Relaxed surfaces of LiAl2AsS2 (I-4m2)

Miller indices refer to the conventional cell with roughly a = 3.9 Å, c = 16.6 Å. A slab's termination, or an adsorbate's site, needn't be the most stable one. Unless it was free, the lattice is the bulk crystal's, which may come from another functional.

A (001) slab (8 Al, 4 As, 4 Li and 8 S atoms), relaxed in r2SCAN+rVV10:
24
Lattice="5.4157 0 0 0 5.4157 0 0 0 30.8754" pbc="T T F"
Li 0 0 7.525
S 1.441 1.441 8.478
S 3.975 3.975 8.478
Al 2.708 0 9.77
Al 0 2.708 9.77
As 4.068 1.347 11.233
As 1.347 4.068 11.233
Al 0 0 12.701
Al 2.708 2.708 12.685
S 1.357 1.357 13.975
S 4.059 4.059 13.975
Li 2.708 0 15.438
Li 0 2.708 15.438
S 4.065 1.351 16.9
S 1.351 4.065 16.9
Al 0 0 18.191
Al 2.708 2.708 18.174
As 1.361 1.361 19.642
As 4.055 4.055 19.642
Al 2.708 0 21.105
Al 0 2.708 21.105
S 4.149 1.267 22.397
S 1.267 4.149 22.397
Li 2.708 2.708 23.351

A (001) slab (4 Al, 2 As, 2 Li and 4 S atoms), relaxed in r2SCAN+rVV10 with the first 6 atoms held:
12
Lattice="3.8295 0 0 0 3.8295 0 0 0 29.4128" pbc="T T F"
Al 0 0 11.231
S 0 1.915 12.512
Li 1.915 1.915 13.975
S 1.915 0 15.438
Al 0 0 16.719
As 0 1.915 18.179
S 0 1.915 7.035
Al 1.915 1.915 8.228
As 1.915 0 9.786
Al 1.915 1.915 19.62
S 1.915 0 20.955
Li 0 0 22.333

A (116) slab (12 Al, 6 As, 6 Li and 12 S atoms), relaxed in r2SCAN+rVV10:
36
Lattice="5.4157 0 0 0 11.6911 0 0 0 23.8822" pbc="T T F"
As 1.247 8.219 6.727
S 1.643 0.218 6.982
S 1.204 4.273 7.097
Li 2.621 2.286 7.216
Al 2.223 6.212 7.494
Al 2.559 10.068 7.537
Li 0.152 0.395 8.831
Al 0.121 8.218 8.907
Al 5.374 4.199 9
As 4.091 6.246 8.99
S 4.085 2.341 9.09
S 4.219 10.069 9.054
Al 2.724 2.354 10.942
S 1.402 8.198 10.85
S 1.384 0.491 10.996
As 1.381 4.371 10.954
Al 2.765 6.363 11.024
Li 2.781 10.193 11.032
Al 0.057 0.487 12.859
As 4.089 2.479 12.928
Al 0.016 4.496 12.94
S 4.092 6.359 12.886
Li 0.073 8.348 12.85
S 4.11 10.343 13.032
S 1.377 4.508 14.792
S 1.511 8.472 14.828
As 1.383 0.604 14.893
Al 2.666 2.651 14.882
Al 2.829 10.323 14.975
Li 2.86 6.455 15.051
Al 5.267 8.473 16.345
Al 4.93 0.637 16.388
Li 5.329 4.564 16.666
S 3.912 2.577 16.785
S 4.351 6.632 16.9
As 3.955 10.322 17.156
